Relaxed point defects in NiMgO2 (R-3m)

Each is one defect in a periodic cell, named by the atoms that it adds and removes. Nearby atoms may have rearranged, and its site needn't be the most stable one. Unless it was free, the lattice is the bulk crystal's, which may come from another functional.

One Ni vacancy (Mg24Ni23O48, net moment 4 μB), relaxed in r2SCAN+U:
95
Lattice="0 10.3105 0 -8.9292 -5.1552 0 -20.8347 -13.7473 9.6073" pbc="T T T"
Ni -8.917 0.005 0.016
Ni -7.466 2.617 0.019
Ni -5.973 5.154 0.001
Ni -2.97 5.169 0
Ni -1.457 7.787 0
O -2.9 3.396 1.14
O -4.524 5.953 1.142
O -7.26 -4.301 1.179
O -10.487 -4.142 1.175
O -8.915 -1.72 1.219
O -5.935 -1.721 1.211
O -2.976 -1.724 1.212
O -10.436 0.835 1.217
O -7.437 0.843 1.218
O -4.465 0.858 1.212
O -5.928 3.424 1.223
O -8.926 3.327 1.273
Mg -10.366 -6.012 2.311
Mg -8.92 -3.464 2.323
Mg -7.475 4.289 2.324
Mg -13.377 -6.012 2.392
Mg -11.916 -3.437 2.416
Mg -5.931 -3.429 2.419
Mg -13.418 -0.868 2.425
Mg -10.399 -0.866 2.414
Mg -7.425 -0.868 2.401
Mg -11.873 1.73 2.412
Mg -8.925 1.702 2.419
Mg -5.959 1.707 2.402
O -8.931 -5.141 3.534
O -16.374 -7.742 3.569
O -13.376 -7.748 3.578
O -14.872 -5.162 3.593
O -11.884 -5.159 3.571
O -16.355 -2.584 3.606
O -13.386 -2.578 3.582
O -10.417 -2.57 3.596
O -14.879 -0.005 3.593
O -11.916 -0.004 3.564
O -8.927 -0.007 3.599
O -10.422 2.571 3.61
Ni -16.375 -9.452 4.781
Ni -17.862 -6.88 4.797
Ni -14.875 -6.882 4.803
Ni -11.896 -6.875 4.809
Ni -19.35 -4.292 4.826
Ni -16.369 -4.296 4.806
Ni -13.39 -4.302 4.8
Ni -10.415 -4.296 4.783
Ni -17.864 -1.72 4.792
Ni -14.888 -1.718 4.798
Ni -11.906 -1.709 4.816
Ni -13.393 0.858 4.822
O -19.352 -11.173 6.025
O -20.85 -8.588 6.029
O -17.869 -8.59 6.006
O -14.893 -8.583 5.997
O -19.362 -5.997 6.038
O -16.371 -6.011 6.025
O -13.395 -6.017 6.006
O -17.856 -3.431 6.017
O -16.383 -0.857 6.006
O -13.395 -0.864 6.003
O -14.879 -3.453 6.052
O -20.824 -3.43 6.07
Mg -23.805 -10.339 7.183
Mg -20.833 -10.29 7.184
Mg -17.873 -10.301 7.199
Mg -22.328 -7.7 7.199
Mg -19.349 -7.719 7.214
Mg -16.376 -7.746 7.199
Mg -23.829 -5.158 7.187
Mg -17.855 -5.167 7.191
Mg -16.388 -2.564 7.193
Mg -22.309 -12.921 7.281
Mg -20.857 -5.107 7.301
Mg -19.372 -2.583 7.277
O -22.42 -4.347 8.335
O -25.315 -14.61 8.386
O -26.787 -12.031 8.393
O -23.832 -12.014 8.382
O -20.927 -11.874 8.424
O -19.356 -9.439 8.394
O -26.798 -6.861 8.386
O -23.824 -6.901 8.39
O -20.84 -6.879 8.395
O -19.181 -4.281 8.432
O -22.346 -9.536 8.464
O -25.375 -9.405 8.468
Ni -28.291 -16.352 9.606
Ni -25.3 -16.312 9.59
Ni -26.787 -13.749 9.606
Ni -23.764 -13.748 9.587
Ni -25.312 -11.193 9.606
Ni -22.314 -11.186 9.605
